Relaxed surfaces of LiReO2F4 (P-421m)

Miller indices refer to the conventional cell with roughly a = 4.7 Å, c = 8.9 Å. A slab's termination, or an adsorbate's site, needn't be the most stable one. Unless it was free, the lattice is the bulk crystal's, which may come from another functional.

A (001) slab (16 F, 4 Li, 8 O and 4 Re atoms), relaxed in r2SCAN+rVV10:
32
Lattice="4.6997 0 0 0 4.6997 0 0 0 30.3525" pbc="T T F"
O 3.771 1.422 7.355
O 0.928 3.278 7.355
Re 0 2.35 8.405
F 1.305 1.045 8.735
F 3.395 3.655 8.735
F 3.821 1.471 10.002
F 0.879 3.229 10.002
Li 2.35 0 10.112
Li 0 2.35 11.54
F 1.471 0.879 11.649
F 3.228 3.821 11.649
F 3.655 1.305 12.918
F 1.045 3.395 12.918
Re 2.35 0 13.246
O 1.42 0.93 14.293
O 3.28 3.77 14.293
O 3.77 1.42 16.059
O 0.93 3.28 16.059
Re 0 2.35 17.107
F 1.305 1.045 17.435
F 3.395 3.655 17.435
F 3.821 1.471 18.703
F 0.879 3.228 18.703
Li 2.35 0 18.813
Li 0 2.35 20.24
F 1.471 0.879 20.35
F 3.229 3.821 20.35
F 3.655 1.305 21.618
F 1.045 3.395 21.618
Re 2.35 0 21.948
O 1.422 0.928 22.998
O 3.278 3.771 22.998

A (113) slab (40 F, 10 Li, 20 O and 10 Re atoms), relaxed in r2SCAN+rVV10 with the first 45 atoms held:
80
Lattice="6.6463 0 0 3.3232 13.3507 0 0 0 29.6112" pbc="T T F"
O 8.308 9.23 11.681
Li 8.308 12.583 12.404
Re 1.662 3.802 12.537
F 4.985 11.572 13.123
F 4.985 2.47 13.277
O 2.961 4.496 13.316
O 7.008 4.496 13.316
Re 8.308 8.953 13.324
O 8.308 7.289 13.409
Li 1.662 0.172 13.458
F 1.662 2.209 13.51
F 3.751 0.262 13.559
F 6.219 0.262 13.559
F 3.498 9.175 13.573
F 6.471 9.175 13.573
F 8.308 10.933 13.692
O 4.985 6.748 13.891
Li 4.985 10.102 14.614
Re 4.985 1.32 14.747
F 8.308 9.09 15.333
O 3.685 2.014 15.527
O 6.284 2.014 15.527
Re 4.985 6.472 15.535
F 4.985 13.34 15.488
O 4.985 4.807 15.62
Li 8.308 11.041 15.668
F 8.308 13.078 15.72
F 3.148 6.693 15.783
F 6.821 6.693 15.783
F 3.751 11.131 15.769
F 6.219 11.131 15.769
F 4.985 8.452 15.902
O 1.662 4.267 16.101
Li 8.308 7.62 16.824
Re 4.985 12.19 16.958
F 4.985 6.609 17.544
Re 1.662 3.99 17.745
F 8.308 10.858 17.698
O 3.685 12.884 17.737
O 6.284 12.884 17.737
O 1.662 2.326 17.83
Li 4.985 8.559 17.878
F 4.985 10.597 17.931
F 2.896 8.649 17.98
F 7.074 8.649 17.98
O 4.985 1.048 7.26
Re 4.985 0.687 8.899
O 8.308 12.352 8.919
F 3.124 0.872 9.148
F 6.845 0.872 9.148
F 4.985 2.567 9.456
O 4.985 11.714 9.466
Li 1.662 1.54 10.374
F 4.985 0.623 10.958
F 1.662 4.903 11.059
Re 4.985 11.398 11.117
O 4.985 9.719 11.185
Li 4.985 2.494 11.34
F 2.915 2.693 11.364
F 7.055 2.693 11.364
F 3.144 11.621 11.368
F 6.826 11.621 11.368
F 1.662 0.049 11.504
F 3.523 4.201 17.977
F 6.447 4.201 17.977
F 1.662 6.032 18.011
Li 4.985 5.29 18.87
Re 8.308 9.71 19.176
F 1.662 4.254 19.693
Li 1.662 6.148 19.914
F 4.985 8.322 19.872
O 2.975 10.405 19.961
O 6.994 10.405 19.961
F 3.735 6.125 20.145
F 6.235 6.125 20.145
F 8.308 8.105 20.151
Re 4.985 7.173 21.371
O 3.667 7.894 22.127
O 6.302 7.894 22.127
F 4.985 5.6 22.323

A (112) slab (32 F, 8 Li, 16 O and 8 Re atoms), relaxed in r2SCAN+rVV10 with the first 30 atoms held:
64
Lattice="6.6463 0 0 0 11.0916 0 0 0 28.3537" pbc="T T F"
F 3.498 0.45 11.786
F 6.471 0.45 11.786
Re 1.662 6.07 11.841
O 1.662 9.66 12.001
O 0.362 6.905 12.467
O 2.961 6.905 12.467
Li 4.985 1.566 12.621
O 4.985 9.227 12.581
F 4.985 4.912 12.832
F 1.662 4.703 13.112
F 1.662 0.718 13.528
Li 1.662 2.696 13.467
F 3.751 2.804 13.548
F 6.219 2.804 13.548
F 4.985 0.205 14.213
Re 4.985 9.283 14.247
F 0.175 9.55 14.446
F 3.148 9.55 14.446
Re 4.985 4.078 14.502
O 4.985 7.669 14.662
O 3.685 4.914 15.127
O 6.284 4.914 15.127
O 1.662 7.235 15.241
Li 1.662 10.666 15.282
F 1.662 2.921 15.493
F 4.985 2.711 15.773
Li 4.985 0.704 16.128
F 0.428 0.813 16.209
F 2.896 0.813 16.209
F 4.985 9.818 16.188
O 4.985 2.331 7.214
Re 4.985 2.303 8.892
F 0.2 2.534 9.098
F 3.123 2.534 9.098
F 4.985 4.256 9.064
O 4.985 0.656 9.248
O 1.662 0.159 9.901
Li 1.662 3.442 10.155
F 1.662 6.856 10.175
F 4.985 2.65 10.921
Li 4.985 4.561 10.927
F 0.407 4.754 10.909
F 2.916 4.754 10.909
Re 1.662 0.191 11.582
F 1.662 2.22 11.579
F 1.662 9.333 16.773
Re 1.662 7.279 16.927
F 3.522 7.532 17.109
F 6.448 7.532 17.109
Re 1.662 2.093 17.171
O 1.662 5.655 17.355
Li 4.985 8.789 17.75
O 0.347 2.926 17.803
O 2.977 2.926 17.803
F 4.985 0.866 18.129
F 1.662 0.712 18.445
Li 1.662 9.841 18.608
F 1.662 7.933 18.775
F 3.735 9.859 18.837
F 6.235 9.859 18.837
Re 4.985 0.041 19.828
O 3.667 0.898 20.424
O 6.302 0.898 20.424
F 4.985 9.781 21.075

A (103) slab (40 F, 10 Li, 20 O and 10 Re atoms), relaxed in r2SCAN+rVV10:
80
Lattice="4.6997 0 0 0 16.6623 0 0 0 30.1487" pbc="T T F"
O 1.381 16.401 7.426
O 3.409 14.926 8.227
F 3.564 0.925 8.291
Re 2.401 16.166 8.745
Li 4.68 2.094 9.356
F 1.423 0.995 9.719
F 1.214 15.118 9.734
F 0.737 3.742 9.781
O 1.39 12.373 9.851
F 3.447 5.113 10.511
F 3.352 16.324 10.491
F 3.6 13.551 10.745
F 3.582 2.503 10.783
O 3.378 10.915 10.751
Re 2.382 12.193 11.197
Li 2.287 1.257 11.499
Re 4.623 4.149 11.541
Li 0.052 15.053 11.472
O 0.985 5.391 11.931
F 1.089 2.745 12.061
F 1.446 13.737 12.12
F 1.156 11.194 12.198
O 1.387 8.405 12.251
F 0.937 16.596 12.309
O 3.648 4.022 12.909
F 3.303 12.336 12.984
F 3.475 1.07 13.108
O 3.375 6.933 13.14
F 3.591 9.56 13.188
F 3.782 15.187 13.173
Re 2.368 8.197 13.6
Li 0.028 11.081 13.879
Li 2.363 13.847 13.88
Re 0.002 0.074 14.109
O 0.998 1.355 14.545
F 1.436 9.73 14.546
F 1.226 15.383 14.544
F 1.144 7.18 14.587
O 1.358 4.368 14.699
F 0.942 12.605 14.749
F 3.292 8.312 15.4
O 3.708 16.549 15.449
O 3.348 2.9 15.604
F 3.576 5.535 15.605
F 3.786 11.188 15.603
F 3.494 13.738 15.562
Re 2.352 4.181 16.04
Li 0.014 7.07 16.268
Li 2.378 9.836 16.27
Re 0.018 12.72 16.549
F 1.126 3.185 17.041
F 1.432 5.731 16.976
F 1.241 11.357 16.961
O 1.025 13.984 17.009
O 1.298 0.233 17.239
F 0.954 8.581 17.164
F 3.287 4.321 17.84
O 3.737 12.513 17.898
F 3.796 7.18 18.028
F 3.506 9.723 17.951
F 3.439 1.51 18.088
O 3.335 15.527 18.218
Re 2.273 0.106 18.608
Li 4.637 2.998 18.649
Li 2.402 5.864 18.677
Re 0.032 8.724 18.952
F 1.232 1.752 19.366
F 1.25 7.367 19.404
O 1.028 10.002 19.397
F 1.097 15.804 19.638
F 1.002 4.594 19.658
O 3.74 8.544 20.298
F 3.086 0.513 20.367
F 3.773 3.26 20.429
F 3.564 5.799 20.415
Li 2.33 2.161 20.792
Re 0.051 4.751 21.404
F 1.214 3.331 21.857
O 1.059 5.991 21.922
O 3.731 4.517 22.723

A (001) slab (24 F, 6 Li, 12 O and 6 Re atoms), relaxed in r2SCAN+rVV10 with the first 20 atoms held:
48
Lattice="4.6997 0 0 0 4.6997 0 0 0 39.2323" pbc="T T F"
O 1.431 0.919 14.213
O 3.269 3.781 14.213
O 3.781 1.431 16.14
O 0.919 3.269 16.14
Re 0 2.35 17.183
F 1.299 1.051 17.516
F 3.401 3.648 17.516
F 3.827 1.477 18.775
F 0.873 3.222 18.775
Li 2.35 0 18.91
Li 0 2.35 20.322
F 1.477 0.873 20.457
F 3.222 3.827 20.457
F 3.648 1.299 21.716
F 1.051 3.401 21.716
Re 2.35 0 22.049
O 1.431 0.919 23.093
O 3.269 3.781 23.093
O 3.781 1.431 25.02
O 0.919 3.269 25.02
O 3.771 1.422 7.265
O 0.928 3.278 7.265
Re 0 2.35 8.315
F 1.305 1.045 8.645
F 3.395 3.655 8.645
F 3.821 1.471 9.912
F 0.879 3.229 9.912
Li 2.35 0 10.022
Li 0 2.35 11.448
F 1.47 0.88 11.558
F 3.229 3.82 11.558
F 3.656 1.306 12.828
F 1.044 3.393 12.828
Re 2.35 0 13.152
Re 0 2.35 26.08
F 1.306 1.044 26.404
F 3.393 3.656 26.404
F 3.82 1.47 27.675
F 0.88 3.229 27.675
Li 2.35 0 27.784
Li 0 2.35 29.21
F 1.471 0.879 29.32
F 3.229 3.821 29.32
F 3.655 1.305 30.587
F 1.045 3.395 30.587
Re 2.35 0 30.917
O 1.422 0.928 31.967
O 3.278 3.771 31.967
